Relaxed surfaces of GeMg13Te7Se7 (R3)

Miller indices refer to the conventional cell with roughly a = 11.5 Å, c = 21.4 Å. A slab's termination, or an adsorbate's site, needn't be the most stable one. Unless it was free, the lattice is the bulk crystal's, which may come from another functional.

A (41-50) slab (5 Ge, 65 Mg, 35 Se and 35 Te atoms), relaxed in r2SCAN with the first 28 atoms held:
140
Lattice="19.0767 0 0 8.4248 20.2775 0 0 0 23.1406" pbc="T T F"
Te 3.554 5.316 11.519
Te 15.599 8.051 11.549
Mg 13.757 10.136 11.524
Se 14.744 12.526 11.546
Mg 6.741 13.052 11.54
Se 7.762 15.423 11.548
Se 4.463 0.942 11.589
Mg 15.634 1.431 11.551
Te 10.461 2.26 11.59
Mg 2.492 2.72 11.574
Se 16.603 3.824 11.575
Ge 8.623 4.357 11.571
Mg 14.538 5.459 11.583
Se 9.753 7.076 11.571
Mg 20.683 7.259 11.588
Mg 7.628 8.513 11.57
Se 21.695 9.638 11.582
Te 8.667 11.118 11.611
Mg 19.728 11.411 11.569
Te 20.855 13.98 11.583
Mg 12.721 14.219 11.571
Mg 18.917 15.918 11.6
Te 13.806 16.831 11.571
Mg 24.785 17.053 11.57
Se 19.894 18.312 11.585
Mg 11.905 18.832 11.622
Te 25.894 19.626 11.574
Mg 17.832 19.942 11.56
Te 15.681 7.99 6.773
Te 21.015 14.083 6.803
Te 10.626 2.423 6.894
Te 3.639 5.293 6.911
Ge 6.548 13.047 6.903
Te 13.95 16.851 6.865
Te 26.081 19.682 6.91
Te 8.657 11.26 6.995
Se 4.478 0.939 7.308
Se 16.623 3.794 7.289
Se 9.621 6.835 7.317
Se 21.786 9.688 7.296
Se 14.89 12.548 7.273
Se 19.92 18.401 7.305
Se 7.735 15.253 7.362
Mg 14.173 10.165 7.498
Mg 15.944 1.407 7.557
Mg 8.959 4.445 7.599
Mg 21.039 7.33 7.575
Mg 19.26 16.005 7.566
Mg 12.227 18.824 7.571
Mg 2.874 2.81 7.812
Mg 14.927 5.576 7.797
Mg 8 8.702 7.808
Mg 20.247 11.634 7.758
Mg 13.221 14.364 7.775
Mg 25.258 17.211 7.792
Mg 18.272 20.227 7.795
Mg 5.095 5.815 9.226
Ge 17.096 8.698 9.168
Mg 22.332 14.46 9.214
Mg 15.328 17.355 9.224
Mg 12.003 2.863 9.259
Te 12.168 9.689 9.271
Mg 10.166 11.632 9.289
Te 5.234 12.505 9.301
Mg 27.467 20.199 9.273
Te 13.977 0.91 9.376
Mg 5.905 1.133 9.406
Te 6.967 3.741 9.354
Mg 18.036 4.034 9.389
Te 19.029 6.693 9.35
Mg 11.108 7.093 9.385
Mg 23.182 9.904 9.417
Se 18.376 11.304 9.415
Mg 16.283 12.815 9.4
Se 11.288 13.972 9.425
Te 17.301 15.436 9.383
Mg 9.239 15.579 9.402
Se 23.324 16.858 9.434
Te 10.303 18.207 9.4
Mg 21.342 18.58 9.409
Se 16.349 19.75 9.431
Se 20.045 2.347 9.472
Se 13.021 5.255 9.471
Se 6.109 8.206 9.459
Se 1.155 2.637 13.737
Mg 18.116 4.12 13.745
Se 13.059 5.219 13.718
Mg 11.136 7.032 13.744
Se 6.11 8.224 13.674
Mg 23.169 9.924 13.74
Se 18.179 11.093 13.658
Mg 16.208 12.822 13.722
Se 11.243 13.969 13.701
Mg 9.21 15.629 13.728
Se 23.355 16.849 13.717
Mg 21.336 18.493 13.746
Se 16.349 19.711 13.692
Te 13.989 0.842 13.766
Mg 5.926 1.12 13.757
Te 6.947 3.735 13.76
Mg 5.092 5.837 13.846
Te 19.127 6.746 13.818
Te 12.218 9.632 13.792
Te 24.208 12.533 13.78
Te 17.358 15.409 13.822
Te 10.218 18.289 13.827
Mg 12.041 2.813 13.92
Mg 17.166 8.687 13.859
Mg 10.232 11.557 13.918
Mg 22.258 14.515 13.928
Mg 15.334 17.314 13.904
Ge 18.95 0.034 13.964
Mg 15.017 5.687 15.321
Mg 8.043 8.579 15.322
Mg 20.056 11.587 15.337
Mg 3.044 2.974 15.375
Mg 13.149 14.417 15.36
Mg 25.256 17.198 15.379
Mg 18.258 20.092 15.361
Mg 8.965 4.333 15.524
Mg 15.947 1.43 15.575
Mg 21.107 7.372 15.595
Mg 14.154 10.225 15.6
Mg 7.136 13.01 15.56
Mg 12.204 18.914 15.626
Se 16.643 3.822 15.809
Se 9.656 6.713 15.803
Se 21.733 9.778 15.846
Se 19.833 18.152 15.788
Se 4.534 0.997 15.882
Se 14.827 12.614 15.857
Se 7.843 15.388 15.855
Te 10.614 2.296 16.247
Te 15.804 8.164 16.23
Te 20.714 14.136 16.19
Ge 18.628 15.953 16.239
Te 3.821 5.444 16.284
Te 8.838 11.029 16.27
Te 13.907 16.896 16.253
Te 25.971 19.629 16.373

A (12-38) slab (5 Ge, 65 Mg, 35 Se and 35 Te atoms), relaxed in r2SCAN with the first 28 atoms held:
140
Lattice="15.1959 0 0 -2.3097 24.992 0 0 0 23.6679" pbc="T T F"
Mg 6.339 7.1 11.612
Mg 3.818 10.672 11.601
Te 11.406 13.315 11.636
Mg 9.023 24.934 11.6
Mg 8.748 3.466 11.739
Te 1.228 6.206 11.659
Mg 1.293 14.211 11.664
Te 8.942 16.88 11.655
Mg -1.255 17.751 11.742
Te 6.374 20.43 11.732
Mg 11.444 21.318 11.742
Te 3.605 2.54 11.758
Se 11.242 2.558 11.751
Se 8.771 6.113 11.766
Se 6.258 9.728 11.774
Te 13.843 9.745 11.811
Se 3.764 13.294 11.78
Se 1.234 16.847 11.755
Te 3.879 23.941 11.799
Se 11.47 23.972 11.769
Mg 1.034 3.447 11.9
Mg 13.773 7.008 11.922
Mg 11.212 10.55 11.874
Ge 8.747 14.11 11.906
Mg 6.296 17.677 11.92
Mg 3.731 21.216 11.869
Mg 1.273 24.783 11.892
Se -1.425 20.29 12.068
Te -1.22 20.485 6.843
Te 6.309 9.653 7.119
Te 3.849 13.305 7.114
Te 1.279 16.861 7.078
Te 11.42 24.08 7.09
Te 10.987 2.624 7.219
Ge 8.322 3.168 7.232
Te 8.755 5.857 7.216
Se 11.615 13.44 7.35
Se 3.893 2.758 7.411
Se 1.404 6.296 7.354
Se 14.092 9.88 7.422
Se 9.101 17.037 7.352
Se 6.627 20.577 7.375
Se 4.137 24.187 7.397
Mg -1.089 17.935 7.743
Mg 11.621 21.48 7.736
Mg 11.299 0.005 7.78
Mg 6.402 7.047 7.774
Mg 3.923 10.708 7.771
Mg 1.439 14.276 7.79
Mg 4.237 0.307 7.857
Mg 1.677 3.851 7.94
Mg 14.413 7.426 7.911
Mg 11.885 10.995 7.93
Mg 9.445 14.601 7.888
Mg 6.892 18.124 7.915
Mg 4.447 21.734 7.876
Mg 2.614 7.151 9.413
Mg 12.817 14.309 9.408
Mg 10.307 17.885 9.419
Te 2.534 20.449 9.414
Te 0.079 23.965 9.437
Te -0.192 2.566 9.516
Mg 12.331 3.395 9.54
Mg 5.059 3.515 9.541
Te 12.597 6.145 9.531
Mg 9.927 6.841 9.548
Te 10.052 9.637 9.487
Mg 7.421 10.488 9.545
Mg 0.042 10.684 9.538
Te 7.593 13.29 9.458
Te 5.043 16.881 9.54
Mg 2.366 17.65 9.516
Ge -0.175 21.176 9.46
Mg 7.785 21.381 9.488
Mg 12.584 24.78 9.527
Se 4.985 6.126 9.645
Se 2.48 9.741 9.606
Se 0.009 13.292 9.625
Mg 4.914 14.111 9.566
Se 12.717 16.916 9.603
Se 10.234 20.48 9.608
Mg 5.233 24.983 9.55
Se 7.503 2.599 9.662
Se 7.643 23.975 9.656
Se 14.961 2.502 13.873
Mg 12.525 3.374 13.875
Se 12.461 6.002 13.87
Te 5.029 6.135 13.937
Mg 10.046 6.987 13.896
Se 9.927 9.599 13.864
Se 4.936 16.767 13.877
Mg 2.506 17.74 13.895
Se 2.398 20.348 13.855
Se -0.083 23.919 13.886
Mg 12.68 24.903 13.879
Te 2.527 9.769 13.961
Mg 7.471 10.498 14.017
Te -0.05 13.275 13.995
Mg 4.921 14.148 14.023
Mg -0.048 21.302 14.007
Te 7.78 24.08 14.023
Te 7.421 2.545 14.051
Se 7.216 13.033 14.126
Te 12.649 16.811 14.083
Te 10.08 20.402 14.059
Mg 4.756 3.367 14.184
Mg -0.16 10.495 14.238
Mg 12.474 14.052 14.163
Mg 10 17.625 14.179
Mg 7.46 21.3 14.198
Mg 5.071 24.754 14.225
Ge 2.29 6.927 14.253
Mg 3.8 0.002 15.589
Mg 11.473 10.659 15.592
Mg 8.886 14.201 15.602
Mg 6.459 17.862 15.605
Mg 3.933 21.408 15.594
Mg 1.212 3.507 15.714
Mg 13.894 7.06 15.7
Mg 9.161 3.654 15.835
Mg 6.672 7.203 15.844
Mg 4.191 10.903 15.836
Mg -0.895 18.12 15.83
Mg 11.776 21.603 15.83
Mg 1.538 14.485 15.856
Se 11.113 13.099 16.075
Se 8.623 16.669 16.083
Se 6.126 20.304 16.126
Se 3.664 23.849 16.145
Se 3.454 2.433 16.156
Se 13.656 9.535 16.151
Te 11.554 2.514 16.34
Te 11.523 24.255 16.325
Se 0.777 5.868 16.384
Te 9.136 6.275 16.437
Te 1.533 17.115 16.422
Te 6.533 9.78 16.549
Te 3.925 13.486 16.549
Ge 8.866 24.814 16.496
Te -0.989 20.71 16.574

A (21-31) slab (3 Ge, 39 Mg, 21 Se and 21 Te atoms), relaxed in r2SCAN with the first 31 atoms held:
84
Lattice="9.8949 0 0 -0.3733 22.902 0 0 0 25.4021" pbc="T T F"
Se 2.51 21.682 10.801
Ge 3.183 5.706 10.88
Te 3.859 3.006 11.043
Mg 4.141 9.865 11.111
Se 5.362 7.624 11.379
Mg 5.369 14.316 11.374
Te 6.182 11.721 11.62
Mg 6.22 18.353 11.612
Se 7.298 15.973 11.824
Mg 7.636 22.835 11.929
Te 8.315 20.149 12.096
Mg 8.816 4.023 12.159
Se 0.004 1.632 12.386
Mg 0.308 8.55 12.428
Te 0.991 5.859 12.598
Mg 1.188 12.661 12.69
Se 2.213 10.238 12.887
Mg 2.492 17.146 13.053
Te 3.281 14.504 13.169
Mg 3.471 21.31 13.24
Mg 5.063 2.859 13.547
Se 4.403 18.835 13.458
Te 5.922 0.247 13.66
Mg 6.059 6.996 13.767
Se 6.99 4.526 13.982
Mg 7.325 11.384 14.101
Te 8.165 8.78 14.264
Mg 8.155 15.465 14.262
Se 9.231 13.08 14.522
Ge 9.531 20.006 14.601
Te 0.312 17.306 14.763
Ge 6.63 14.405 6.628
Te 7.609 12.041 6.95
Te -0.239 20.181 7.546
Se 8.367 15.949 7.718
Mg 8.958 22.704 8.044
Mg 7.732 18.308 8.107
Se 1.081 1.645 8.205
Te 2.32 5.818 8.17
Mg 1.687 8.453 8.63
Mg 0.398 3.992 8.679
Se 3.386 10.237 8.687
Te 4.447 14.438 8.659
Mg 2.45 12.526 9.09
Mg 3.602 16.939 9.098
Se 5.382 18.8 9.123
Te 6.879 0.253 9.194
Mg 8.105 11.661 9.584
Mg 6.16 2.813 9.686
Se 7.985 4.556 9.707
Mg 4.685 21.154 9.709
Te 9.194 8.989 9.791
Mg 9.152 15.455 10.08
Mg 7.399 7.043 10.153
Mg 0.548 19.989 10.241
Se 0.294 13.091 10.304
Te 1.35 17.374 10.476
Mg 1.808 1.132 10.603
Mg 0.936 1.278 14.929
Se 1.898 22.041 15.069
Mg 1.927 5.755 15.22
Se 3.995 7.346 15.273
Mg 3.264 9.986 15.373
Te 3.142 3.192 15.554
Mg 4.513 14.113 15.844
Se 6.343 15.861 15.935
Mg 5.49 18.224 15.888
Te 5.418 11.503 16.055
Mg 6.844 22.703 16.324
Te 7.594 20.041 16.424
Se 8.961 1.65 16.501
Mg 8.148 4.037 16.489
Mg 9.703 8.495 16.527
Mg 0.853 12.654 16.542
Mg 4.785 5.39 16.572
Mg 2.006 16.966 16.936
Mg 3.257 21.188 17.022
Se 1.412 10.272 17.099
Te 0.184 5.919 17.268
Se 3.591 18.778 17.514
Mg 4.904 2.349 17.674
Te 2.461 14.45 17.751
Se 6.249 4.383 18.208
Te 4.972 22.765 18.419
